Relaxed structures from a DFT study of Cu(acac)2 adsorbed on Al-terminated θ-CuAl2(001) precovered with 2.7 C2H5 per nm²

They can include metastable forms and reference structures, such as a clean host or a free molecule. Learned potentials proposed many of the starting structures, and made any amorphous part.

A slab (Al80C20Cu31H39O4), relaxed in rev-vdW-DF2 with the first 60 atoms held:
174
Lattice="13.5152 0 0 0 13.5152 0 0 0 25" pbc="T T F"
Al 2.275 0.068 6
Al 5.474 0.428 6
Al 13.447 2.275 6
Al 3.131 2.635 6
Al 7.681 2.771 6
Al 10.88 3.131 6
Al 5.338 4.978 6
Al 8.537 5.338 6
Al 13.087 5.474 6
Al 2.771 5.834 6
Al 10.744 7.681 6
Al 0.428 8.041 6
Al 4.978 8.177 6
Al 8.177 8.537 6
Al 2.635 10.384 6
Al 5.834 10.744 6
Al 10.384 10.88 6
Al 0.068 11.24 6
Al 8.041 13.087 6
Al 11.24 13.447 6
Cu 0 0 7.218
Cu 9.461 1.352 7.218
Cu 5.406 2.703 7.218
Cu 1.352 4.055 7.218
Cu 10.812 5.406 7.218
Cu 6.758 6.758 7.218
Cu 2.703 8.109 7.218
Cu 12.164 9.461 7.218
Cu 8.109 10.812 7.218
Cu 4.055 12.164 7.218
Al 3.987 0.924 8.435
Al 7.186 1.284 8.435
Al 11.736 1.419 8.435
Al 1.419 1.779 8.435
Al 9.393 3.627 8.435
Al 12.591 3.987 8.435
Al 3.627 4.122 8.435
Al 6.826 4.482 8.435
Al 1.284 6.33 8.435
Al 4.482 6.69 8.435
Al 9.033 6.826 8.435
Al 12.232 7.186 8.435
Al 6.69 9.033 8.435
Al 9.889 9.393 8.435
Al 0.924 9.529 8.435
Al 4.122 9.889 8.435
Al 12.096 11.736 8.435
Al 1.779 12.096 8.435
Al 6.33 12.232 8.435
Al 9.529 12.591 8.435
Cu 0 0 9.653
Cu 9.461 1.352 9.653
Cu 5.406 2.703 9.653
Cu 1.352 4.055 9.653
Cu 10.812 5.406 9.653
Cu 6.758 6.758 9.653
Cu 2.703 8.109 9.653
Cu 12.164 9.461 9.653
Cu 8.109 10.812 9.653
Cu 4.055 12.164 9.653
Al 7.982 13.118 10.698
Al 5.477 0.448 10.777
Al 7.694 2.763 10.839
Al 5.326 4.975 10.844
Al 8.553 5.332 10.809
Al 13.131 5.507 10.764
Al 10.71 7.715 10.818
Al 0.435 8.029 10.777
Al 4.996 8.172 10.804
Al 2.614 10.39 10.818
Al 5.85 10.712 10.835
Al 0.037 11.238 10.849
Al 11.219 13.412 10.821
Al 2.284 0.095 10.887
Al 13.487 2.286 10.868
Al 3.172 2.669 10.897
Al 10.862 3.169 10.863
Al 2.759 5.819 10.891
Al 8.151 8.562 10.879
Al 10.375 10.853 10.908
Cu 9.449 1.446 12.14
Cu 5.489 2.711 12.139
Cu 10.816 5.442 12.113
Cu 6.797 6.785 12.146
Cu 2.703 8.062 12.114
Cu 12.139 9.448 12.104
Cu 8.106 10.791 12.138
Cu 4.071 12.136 12.13
Cu 1.44 4.041 12.202
Cu 0.029 13.481 12.169
Al 3.978 0.95 13.026
Al 11.745 1.614 13.005
Al 7.114 4.449 13.001
Al 4.489 6.559 13.021
Al 12.466 7.128 12.985
Al 0.978 9.55 13.023
Al 4.309 9.788 12.998
Al 6.42 12.483 12.958
Al 9.362 12.713 12.98
Al 12.666 4.104 13.069
Al 9.146 7.026 13.064
Al 1.868 12.04 13.303
Al 1.45 1.803 13.401
Al 12.373 11.519 13.447
Al 7.314 1.544 13.541
Al 3.699 3.948 13.472
Al 1.537 6.248 13.518
Al 6.919 8.979 13.489
Al 9.962 9.572 13.471
Al 9.708 3.666 13.567
O 10.664 12.171 14.098
Cu 13.064 0.216 14.503
C 10.55 10.943 14.974
O 1.968 12.623 15.014
O 1.035 1.779 15.236
C 12.004 10.722 15.412
C 3.872 3.599 15.458
C 1.681 6.33 15.534
C 6.976 9.002 15.51
C 7.404 1.536 15.563
H 4.056 2.52 15.587
C 10.106 3.69 15.556
H 5.939 4.317 15.641
H 12.198 4.348 15.626
H 12.235 9.667 15.603
H 11.026 5.676 15.739
H 8.586 11.494 15.73
H 8.437 1.233 15.815
H 0.268 7.972 15.848
H 5.041 8.013 15.803
H 1.968 8.486 15.768
H 6.656 10.019 15.805
H 4.346 11.704 15.78
H 7.285 2.561 15.947
H 10.321 2.655 15.877
H 2.897 3.807 15.927
H 1.001 5.546 15.918
H 2.695 6.055 15.859
H 6.442 6.932 15.933
H 8.014 8.885 15.862
H 6.554 13.066 15.939
H 5.364 0.861 16.011
H 9.15 3.965 16.037
C 11.209 4.63 16.041
C 1.298 7.686 16.13
C 9.603 11.295 16.107
C 2.619 12.903 16.1
C 4.965 4.404 16.158
H 4.721 5.476 16.19
C 6.085 7.947 16.164
O 12.658 12.89 16.235
C 6.409 0.6 16.252
C 12.656 11.616 16.333
C 1.489 1.594 16.447
C 3.6 11.878 16.576
H 9.956 12.192 16.647
H 3.086 10.916 16.737
C 2.35 0.552 16.825
H 9.535 10.457 16.817
H 0.952 3.575 17.086
H 11.321 4.617 17.14
H 0.528 10.171 17.127
H 5.128 4.073 17.2
H 1.348 7.691 17.234
H 6.052 8.041 17.264
H 6.506 0.628 17.353
C 0.957 2.546 17.471
C 13.443 11.025 17.475
H 4.116 12.181 17.495
H 13.422 2.27 17.675
H 2.796 0.627 17.817
H 0.573 11.783 17.936
H 12.746 10.631 18.234
H 1.518 2.499 18.412

A slab (Al80C20Cu31H39O4), relaxed in rev-vdW-DF2 with the first 60 atoms held:
174
Lattice="13.5152 0 0 0 13.5152 0 0 0 25" pbc="T T F"
Al 2.275 0.068 6
Al 5.474 0.428 6
Al 13.447 2.275 6
Al 3.131 2.635 6
Al 7.681 2.771 6
Al 10.88 3.131 6
Al 5.338 4.978 6
Al 8.537 5.338 6
Al 13.087 5.474 6
Al 2.771 5.834 6
Al 10.744 7.681 6
Al 0.428 8.041 6
Al 4.978 8.177 6
Al 8.177 8.537 6
Al 2.635 10.384 6
Al 5.834 10.744 6
Al 10.384 10.88 6
Al 0.068 11.24 6
Al 8.041 13.087 6
Al 11.24 13.447 6
Cu 0 0 7.218
Cu 9.461 1.352 7.218
Cu 5.406 2.703 7.218
Cu 1.352 4.055 7.218
Cu 10.812 5.406 7.218
Cu 6.758 6.758 7.218
Cu 2.703 8.109 7.218
Cu 12.164 9.461 7.218
Cu 8.109 10.812 7.218
Cu 4.055 12.164 7.218
Al 3.987 0.924 8.435
Al 7.186 1.284 8.435
Al 11.736 1.419 8.435
Al 1.419 1.779 8.435
Al 9.393 3.627 8.435
Al 12.591 3.987 8.435
Al 3.627 4.122 8.435
Al 6.826 4.482 8.435
Al 1.284 6.33 8.435
Al 4.482 6.69 8.435
Al 9.033 6.826 8.435
Al 12.232 7.186 8.435
Al 6.69 9.033 8.435
Al 9.889 9.393 8.435
Al 0.924 9.529 8.435
Al 4.122 9.889 8.435
Al 12.096 11.736 8.435
Al 1.779 12.096 8.435
Al 6.33 12.232 8.435
Al 9.529 12.591 8.435
Cu 0 0 9.653
Cu 9.461 1.352 9.653
Cu 5.406 2.703 9.653
Cu 1.352 4.055 9.653
Cu 10.812 5.406 9.653
Cu 6.758 6.758 9.653
Cu 2.703 8.109 9.653
Cu 12.164 9.461 9.653
Cu 8.109 10.812 9.653
Cu 4.055 12.164 9.653
Al 7.981 13.112 10.703
Al 5.477 0.447 10.788
Al 7.694 2.752 10.835
Al 8.553 5.318 10.791
Al 13.133 5.511 10.768
Al 10.71 7.714 10.815
Al 0.439 8.033 10.782
Al 5.001 8.179 10.791
Al 2.619 10.394 10.83
Al 5.847 10.722 10.814
Al 0.038 11.24 10.849
Al 11.211 13.402 10.823
Al 2.283 0.094 10.893
Al 13.485 2.288 10.869
Al 3.17 2.672 10.892
Al 10.862 3.162 10.862
Al 5.319 4.974 10.852
Al 2.758 5.832 10.89
Al 8.146 8.554 10.884
Al 10.365 10.846 10.914
Cu 9.443 1.429 12.144
Cu 5.489 2.71 12.13
Cu 10.823 5.431 12.11
Cu 6.8 6.76 12.126
Cu 2.711 8.089 12.112
Cu 12.142 9.453 12.101
Cu 4.065 12.141 12.142
Cu 1.446 4.06 12.204
Cu 8.085 10.757 12.159
Cu 0.022 13.485 12.165
Al 3.965 0.966 13.028
Al 11.738 1.599 13.005
Al 7.131 4.435 12.984
Al 4.492 6.6 13.018
Al 9.149 6.996 13.048
Al 12.46 7.135 12.985
Al 0.98 9.565 13.028
Al 4.375 9.79 12.999
Al 6.413 12.459 12.971
Al 9.328 12.698 12.998
Al 12.665 4.086 13.06
Al 1.859 12.057 13.32
Al 1.44 1.83 13.391
Al 7.299 1.532 13.535
Al 3.72 3.96 13.466
Al 1.552 6.266 13.515
Al 6.931 8.891 13.548
Al 9.966 9.541 13.459
Al 12.356 11.521 13.453
Al 9.712 3.65 13.566
O 10.635 12.15 14.109
Cu 13.071 0.209 14.503
C 10.535 10.911 14.968
O 1.914 12.718 15.014
O 0.992 1.859 15.214
C 11.991 10.712 15.415
C 4.04 3.714 15.454
C 1.624 6.373 15.535
C 7.082 8.592 15.548
C 7.315 1.587 15.559
H 4.423 2.69 15.592
C 10.102 3.661 15.556
H 12.171 4.386 15.627
H 6 4.696 15.577
H 12.23 9.66 15.615
H 6.875 7.514 15.684
H 0.953 8.452 15.693
H 8.545 11.384 15.71
H 10.956 5.674 15.754
H 2.714 8.258 15.771
H 4.263 11.77 15.819
H 5.323 0.743 15.932
H 8.356 1.387 15.87
H 7.086 2.611 15.898
H 10.353 2.63 15.865
H 2.435 5.746 15.931
H 0.674 5.925 15.883
H 8.125 8.741 15.872
H 3.072 3.754 15.979
H 9.137 3.899 16.04
C 11.175 4.633 16.047
H 4.648 5.758 15.995
H 6.628 13.062 15.969
C 5.014 4.719 16.076
C 1.758 7.797 16.077
H 5.078 9.258 16.119
C 9.567 11.223 16.095
C 2.553 12.992 16.111
C 6.373 0.588 16.235
O 12.626 12.89 16.23
H 6.324 10.505 16.3
C 12.62 11.618 16.344
C 1.46 1.705 16.424
C 6.13 9.425 16.409
C 3.508 11.955 16.603
H 9.878 12.131 16.643
C 2.301 0.655 16.82
H 9.527 10.38 16.801
H 2.978 11 16.754
H 1.003 3.725 16.999
H 5.195 4.517 17.147
H 11.289 4.614 17.146
H 1.709 7.836 17.18
H 0.432 10.158 17.217
H 6.407 0.661 17.337
C 0.968 2.708 17.418
H 6.215 9.185 17.483
C 13.369 11.043 17.519
H 4.015 12.249 17.529
H 13.422 2.484 17.631
H 2.747 0.736 17.812
H 0.513 11.797 17.967
H 12.644 10.703 18.278
H 1.529 2.669 18.36

A slab (Al80C20Cu31H39O4), relaxed in rev-vdW-DF2 with the first 60 atoms held:
174
Lattice="13.5152 0 0 0 13.5152 0 0 0 25" pbc="T T F"
Al 2.275 0.068 6
Al 5.474 0.428 6
Al 13.447 2.275 6
Al 3.131 2.635 6
Al 7.681 2.771 6
Al 10.88 3.131 6
Al 5.338 4.978 6
Al 8.537 5.338 6
Al 13.087 5.474 6
Al 2.771 5.834 6
Al 10.744 7.681 6
Al 0.428 8.041 6
Al 4.978 8.177 6
Al 8.177 8.537 6
Al 2.635 10.384 6
Al 5.834 10.744 6
Al 10.384 10.88 6
Al 0.068 11.24 6
Al 8.041 13.087 6
Al 11.24 13.447 6
Cu 0 0 7.218
Cu 9.461 1.352 7.218
Cu 5.406 2.703 7.218
Cu 1.352 4.055 7.218
Cu 10.812 5.406 7.218
Cu 6.758 6.758 7.218
Cu 2.703 8.109 7.218
Cu 12.164 9.461 7.218
Cu 8.109 10.812 7.218
Cu 4.055 12.164 7.218
Al 3.987 0.924 8.435
Al 7.186 1.284 8.435
Al 11.736 1.419 8.435
Al 1.419 1.779 8.435
Al 9.393 3.627 8.435
Al 12.591 3.987 8.435
Al 3.627 4.122 8.435
Al 6.826 4.482 8.435
Al 1.284 6.33 8.435
Al 4.482 6.69 8.435
Al 9.033 6.826 8.435
Al 12.232 7.186 8.435
Al 6.69 9.033 8.435
Al 9.889 9.393 8.435
Al 0.924 9.529 8.435
Al 4.122 9.889 8.435
Al 12.096 11.736 8.435
Al 1.779 12.096 8.435
Al 6.33 12.232 8.435
Al 9.529 12.591 8.435
Cu 0 0 9.653
Cu 9.461 1.352 9.653
Cu 5.406 2.703 9.653
Cu 1.352 4.055 9.653
Cu 10.812 5.406 9.653
Cu 6.758 6.758 9.653
Cu 2.703 8.109 9.653
Cu 12.164 9.461 9.653
Cu 8.109 10.812 9.653
Cu 4.055 12.164 9.653
Al 7.967 13.134 10.714
Al 5.465 0.461 10.816
Al 3.137 2.582 10.788
Al 10.872 3.156 10.813
Al 5.38 4.982 10.83
Al 13.121 5.531 10.754
Al 10.716 7.711 10.801
Al 0.431 8.041 10.796
Al 5.012 8.217 10.752
Al 2.614 10.395 10.827
Al 5.852 10.744 10.813
Al 11.216 13.398 10.809
Al 2.273 0.046 10.915
Al 13.477 2.279 10.85
Al 7.694 2.787 10.936
Al 8.532 5.307 10.9
Al 2.774 5.843 10.863
Al 8.144 8.556 10.88
Al 10.37 10.844 10.913
Al 0.032 11.238 10.851
Cu 9.458 1.443 12.149
Cu 1.392 4.058 12.144
Cu 10.806 5.432 12.098
Cu 6.815 6.768 12.143
Cu 2.693 8.09 12.111
Cu 12.141 9.46 12.101
Cu 4.057 12.146 12.137
Cu 5.504 2.725 12.169
Cu 8.104 10.764 12.155
Cu 0.035 13.477 12.171
Al 11.792 1.553 12.992
Al 12.673 4.096 13.038
Al 3.657 4.178 13.007
Al 4.498 6.748 13.025
Al 9.175 7.063 13.038
Al 12.397 7.153 13.018
Al 0.969 9.565 13.032
Al 4.358 9.8 12.972
Al 6.394 12.399 12.973
Al 9.396 12.68 12.955
Al 3.99 0.975 13.067
Al 1.864 12.039 13.321
Al 1.487 1.847 13.371
Al 7.284 1.405 13.493
Al 9.99 3.541 13.514
Al 6.338 4.707 13.493
Al 1.45 6.287 13.477
Al 6.923 8.932 13.535
Al 9.986 9.573 13.486
Al 12.389 11.529 13.454
O 10.688 12.178 14.108
Cu 13.16 0.222 14.527
C 10.575 10.945 14.981
O 1.952 12.674 15.028
O 1.14 1.877 15.215
C 12.028 10.726 15.42
C 7.49 1.326 15.508
C 9.991 3.933 15.495
C 6.53 4.763 15.491
C 1.723 6.31 15.479
H 12.006 4.805 15.63
H 9.459 4.891 15.625
C 6.93 8.764 15.557
H 12.262 9.67 15.608
H 8.52 0.956 15.675
H 2.704 5.884 15.749
H 2.338 8.396 15.726
H 8.614 11.51 15.729
H 4.312 11.648 15.713
H 7.466 4.271 15.784
H 6.659 5.827 15.753
H 5.166 7.461 15.758
H 7.692 8.017 15.844
H 7.453 2.332 15.948
H 5.139 3.121 15.939
H 0.954 5.629 15.888
H 0.584 8.136 15.851
H 6.543 12.895 15.86
H 9.404 3.166 16.023
H 4.819 9.181 15.962
H 7.275 9.727 15.969
H 5.449 0.757 16.06
H 11.931 3.082 16.063
C 11.384 4.036 16.127
H 4.429 4.736 16.101
C 1.568 7.7 16.101
C 9.624 11.285 16.113
C 2.682 12.964 16.06
C 6.487 0.421 16.224
C 5.573 8.403 16.169
O 12.686 12.896 16.24
C 5.352 4.155 16.26
C 12.692 11.621 16.331
C 1.773 1.771 16.355
C 3.616 11.898 16.535
C 2.562 0.674 16.726
H 9.981 12.165 16.678
H 2.003 3.847 16.797
H 9.538 10.429 16.799
H 3.049 10.978 16.755
H 0.611 10.195 17.077
H 11.325 4.322 17.193
H 1.647 7.684 17.203
H 6.656 0.392 17.317
C 1.617 2.935 17.279
H 5.539 4.129 17.349
H 5.626 8.275 17.265
H 4.193 12.198 17.418
H 0.545 3.109 17.467
C 13.511 11.028 17.451
H 3.116 0.773 17.66
H 0.631 11.793 17.913
H 2.134 2.781 18.234
H 12.837 10.603 18.213

A slab (Al80C20Cu31H39O4), relaxed in rev-vdW-DF2 with the first 60 atoms held:
174
Lattice="13.5152 0 0 0 13.5152 0 0 0 25" pbc="T T F"
Al 2.275 0.068 6
Al 5.474 0.428 6
Al 13.447 2.275 6
Al 3.131 2.635 6
Al 7.681 2.771 6
Al 10.88 3.131 6
Al 5.338 4.978 6
Al 8.537 5.338 6
Al 13.087 5.474 6
Al 2.771 5.834 6
Al 10.744 7.681 6
Al 0.428 8.041 6
Al 4.978 8.177 6
Al 8.177 8.537 6
Al 2.635 10.384 6
Al 5.834 10.744 6
Al 10.384 10.88 6
Al 0.068 11.24 6
Al 8.041 13.087 6
Al 11.24 13.447 6
Cu 0 0 7.218
Cu 9.461 1.352 7.218
Cu 5.406 2.703 7.218
Cu 1.352 4.055 7.218
Cu 10.812 5.406 7.218
Cu 6.758 6.758 7.218
Cu 2.703 8.109 7.218
Cu 12.164 9.461 7.218
Cu 8.109 10.812 7.218
Cu 4.055 12.164 7.218
Al 3.987 0.924 8.435
Al 7.186 1.284 8.435
Al 11.736 1.419 8.435
Al 1.419 1.779 8.435
Al 9.393 3.627 8.435
Al 12.591 3.987 8.435
Al 3.627 4.122 8.435
Al 6.826 4.482 8.435
Al 1.284 6.33 8.435
Al 4.482 6.69 8.435
Al 9.033 6.826 8.435
Al 12.232 7.186 8.435
Al 6.69 9.033 8.435
Al 9.889 9.393 8.435
Al 0.924 9.529 8.435
Al 4.122 9.889 8.435
Al 12.096 11.736 8.435
Al 1.779 12.096 8.435
Al 6.33 12.232 8.435
Al 9.529 12.591 8.435
Cu 0 0 9.653
Cu 9.461 1.352 9.653
Cu 5.406 2.703 9.653
Cu 1.352 4.055 9.653
Cu 10.812 5.406 9.653
Cu 6.758 6.758 9.653
Cu 2.703 8.109 9.653
Cu 12.164 9.461 9.653
Cu 8.109 10.812 9.653
Cu 4.055 12.164 9.653
Al 7.97 13.116 10.696
Al 5.469 0.448 10.781
Al 7.691 2.799 10.841
Al 10.959 3.131 10.761
Al 5.292 4.989 10.786
Al 13.126 5.485 10.787
Al 0.429 8.014 10.775
Al 5 8.172 10.809
Al 2.609 10.391 10.814
Al 5.85 10.712 10.828
Al 0.037 11.235 10.846
Al 11.225 13.393 10.823
Al 2.28 0.086 10.894
Al 0.025 2.267 10.912
Al 3.164 2.67 10.908
Al 8.562 5.42 10.895
Al 2.735 5.817 10.9
Al 10.68 7.717 10.875
Al 8.157 8.559 10.907
Al 10.368 10.824 10.904
Cu 9.448 1.386 12.087
Cu 5.468 2.701 12.136
Cu 10.821 5.475 12.106
Cu 2.712 8.057 12.119
Cu 12.145 9.433 12.098
Cu 8.094 10.801 12.122
Cu 4.07 12.132 12.127
Cu 1.425 4.034 12.223
Cu 6.807 6.82 12.168
Cu 0.018 13.479 12.179
Al 3.982 0.935 13.038
Al 11.698 1.655 13.038
Al 9.399 3.684 13.012
Al 6.879 4.511 13.036
Al 4.486 6.521 13.009
Al 12.474 7.121 12.997
Al 0.98 9.544 13.022
Al 4.321 9.789 12.981
Al 6.416 12.488 12.977
Al 9.374 12.682 12.964
Al 12.634 4.135 13.142
Al 1.866 12.031 13.31
Al 1.457 1.779 13.403
Al 9.939 9.525 13.435
Al 12.376 11.505 13.437
Al 7.321 1.535 13.533
Al 3.685 3.924 13.497
Al 1.54 6.242 13.526
Al 9.081 6.814 13.474
Al 6.977 8.988 13.501
O 10.668 12.143 14.089
Cu 13.02 0.215 14.503
C 10.553 10.905 14.949
O 1.993 12.585 15.027
O 1.034 1.744 15.231
C 9.177 6.296 15.438
C 12.005 10.687 15.391
C 7.598 1.638 15.534
C 3.868 3.576 15.482
H 9.283 5.2 15.521
C 1.717 6.337 15.539
C 6.855 9.114 15.52
H 4.022 2.493 15.616
H 5.964 4.22 15.636
H 12.246 9.633 15.574
H 8.637 1.287 15.691
H 4.766 8.474 15.719
H 6.673 10.186 15.724
H 8.591 11.464 15.705
H 4.436 11.775 15.722
H 2.741 6.077 15.848
H 11.303 6.726 15.758
H 1.98 8.497 15.752
H 7.58 2.687 15.873
H 1.054 5.545 15.938
H 8.206 6.543 15.902
H 0.289 7.962 15.869
H 2.909 3.817 15.966
H 5.952 7.188 16.008
H 7.831 8.876 15.975
C 1.327 7.691 16.132
C 9.604 11.249 16.083
C 2.671 12.902 16.085
H 6.666 13.245 16.071
H 5.585 1.123 16.236
C 4.997 4.351 16.16
H 4.792 5.433 16.177
C 10.319 6.984 16.192
H 10.232 8.084 16.153
C 5.759 8.262 16.158
O 12.644 12.858 16.225
C 12.665 11.582 16.306
C 6.629 0.793 16.366
C 1.497 1.57 16.439
C 3.705 11.92 16.538
H 9.963 12.135 16.638
H 3.237 10.937 16.715
C 2.386 0.548 16.809
H 9.525 10.403 16.783
H 0.62 10.183 17.022
H 0.896 3.535 17.064
H 5.162 4.03 17.204
H 1.398 7.705 17.235
H 5.675 8.428 17.247
H 10.354 6.699 17.259
H 6.855 0.839 17.447
C 13.496 10.988 17.415
H 4.233 12.248 17.442
C 0.956 2.513 17.465
H 13.441 2.195 17.705
H 2.85 0.641 17.791
H 0.596 11.761 17.893
H 12.835 10.527 18.167
H 1.545 2.504 18.39

A slab (Al80C20Cu31H39O4), relaxed in rev-vdW-DF2 with the first 60 atoms held:
174
Lattice="13.5152 0 0 0 13.5152 0 0 0 25" pbc="T T F"
Al 2.275 0.068 6
Al 5.474 0.428 6
Al 13.447 2.275 6
Al 3.131 2.635 6
Al 7.681 2.771 6
Al 10.88 3.131 6
Al 5.338 4.978 6
Al 8.537 5.338 6
Al 13.087 5.474 6
Al 2.771 5.834 6
Al 10.744 7.681 6
Al 0.428 8.041 6
Al 4.978 8.177 6
Al 8.177 8.537 6
Al 2.635 10.384 6
Al 5.834 10.744 6
Al 10.384 10.88 6
Al 0.068 11.24 6
Al 8.041 13.087 6
Al 11.24 13.447 6
Cu 0 0 7.218
Cu 9.461 1.352 7.218
Cu 5.406 2.703 7.218
Cu 1.352 4.055 7.218
Cu 10.812 5.406 7.218
Cu 6.758 6.758 7.218
Cu 2.703 8.109 7.218
Cu 12.164 9.461 7.218
Cu 8.109 10.812 7.218
Cu 4.055 12.164 7.218
Al 3.987 0.924 8.435
Al 7.186 1.284 8.435
Al 11.736 1.419 8.435
Al 1.419 1.779 8.435
Al 9.393 3.627 8.435
Al 12.591 3.987 8.435
Al 3.627 4.122 8.435
Al 6.826 4.482 8.435
Al 1.284 6.33 8.435
Al 4.482 6.69 8.435
Al 9.033 6.826 8.435
Al 12.232 7.186 8.435
Al 6.69 9.033 8.435
Al 9.889 9.393 8.435
Al 0.924 9.529 8.435
Al 4.122 9.889 8.435
Al 12.096 11.736 8.435
Al 1.779 12.096 8.435
Al 6.33 12.232 8.435
Al 9.529 12.591 8.435
Cu 0 0 9.653
Cu 9.461 1.352 9.653
Cu 5.406 2.703 9.653
Cu 1.352 4.055 9.653
Cu 10.812 5.406 9.653
Cu 6.758 6.758 9.653
Cu 2.703 8.109 9.653
Cu 12.164 9.461 9.653
Cu 8.109 10.812 9.653
Cu 4.055 12.164 9.653
Al 7.962 13.121 10.695
Al 5.451 0.461 10.822
Al 3.121 2.576 10.771
Al 7.665 2.76 10.844
Al 10.894 3.155 10.816
Al 8.513 5.313 10.777
Al 13.107 5.532 10.836
Al 2.795 5.833 10.798
Al 10.731 7.712 10.807
Al 5.007 8.229 10.752
Al 2.622 10.401 10.822
Al 5.856 10.753 10.836
Al 11.215 13.41 10.825
Al 2.264 0.035 10.918
Al 13.485 2.274 10.884
Al 5.401 4.969 10.881
Al 0.413 8.013 10.867
Al 8.158 8.564 10.863
Al 10.379 10.853 10.901
Al 0.025 11.237 10.863
Cu 9.424 1.407 12.088
Cu 10.808 5.465 12.111
Cu 6.788 6.765 12.128
Cu 2.704 8.102 12.098
Cu 12.158 9.428 12.134
Cu 5.508 2.716 12.175
Cu 1.352 4.081 12.155
Cu 8.097 10.767 12.153
Cu 4.075 12.163 12.155
Cu 0.004 13.499 12.179
Al 9.17 3.775 13.002
Al 3.689 4.147 12.973
Al 4.534 6.723 13.014
Al 9.05 7.022 12.996
Al 1.014 9.633 13.018
Al 4.357 9.811 13.009
Al 6.425 12.482 12.987
Al 9.353 12.697 12.965
Al 3.937 1.018 13.051
Al 11.651 1.601 13.057
Al 12.567 4.034 13.069
Al 1.872 12.101 13.344
Al 1.429 1.865 13.376
Al 1.821 6.189 13.449
Al 12.368 11.564 13.44
Al 11.713 7.355 13.476
Al 6.897 8.944 13.543
Al 9.951 9.614 13.463
Al 7.338 1.534 13.553
Al 6.615 4.613 13.57
O 10.654 12.195 14.103
Cu 13.074 0.283 14.523
C 10.561 10.966 14.982
O 1.932 12.763 15.042
O 1.056 1.947 15.208
C 12.024 10.771 15.403
C 6.134 4.863 15.528
C 1.699 6.33 15.453
C 11.831 7.16 15.489
C 7.212 8.716 15.535
C 7.657 1.526 15.555
H 4.069 4.149 15.632
H 12.284 9.725 15.591
H 8.719 1.227 15.657
H 12.21 5 15.677
H 10.498 5.438 15.726
H 5.855 5.923 15.671
H 7.097 7.637 15.738
H 1.384 8.491 15.674
H 4.37 11.875 15.667
H 2.427 5.579 15.807
H 0.713 5.989 15.801
H 3.077 8 15.773
H 8.261 8.95 15.781
H 8.595 11.468 15.764
H 12.81 7.505 15.855
H 11.09 7.884 15.876
H 7.593 2.546 15.964
H 5.265 2.896 15.973
C 11.502 5.77 16.038
C 2.053 7.694 16.048
H 6.86 13.048 15.989
C 5.047 3.963 16.118
H 7.081 4.728 16.085
C 9.623 11.307 16.125
C 2.676 13.09 16.055
H 5.212 9.278 16.223
O 12.648 12.947 16.242
H 5.698 0.836 16.263
H 6.379 10.61 16.256
C 12.683 11.672 16.313
C 6.765 0.571 16.352
C 1.645 1.839 16.369
C 6.268 9.526 16.427
C 3.675 12.075 16.502
H 9.957 12.222 16.647
C 2.502 0.789 16.73
H 3.169 11.12 16.718
H 9.596 10.477 16.849
H 1.518 3.913 16.885
H 0.625 10.247 17.02
H 11.533 5.741 17.141
H 4.898 4.132 17.2
H 1.988 7.702 17.151
C 1.324 2.93 17.339
H 7.014 0.563 17.429
C 0.016 11.078 17.41
H 4.25 12.398 17.378
H 6.447 9.346 17.502
H 0.244 2.893 17.563
H 3.043 0.905 17.67
H 0.66 11.842 17.861
H 12.876 10.65 18.187
H 1.887 2.835 18.275
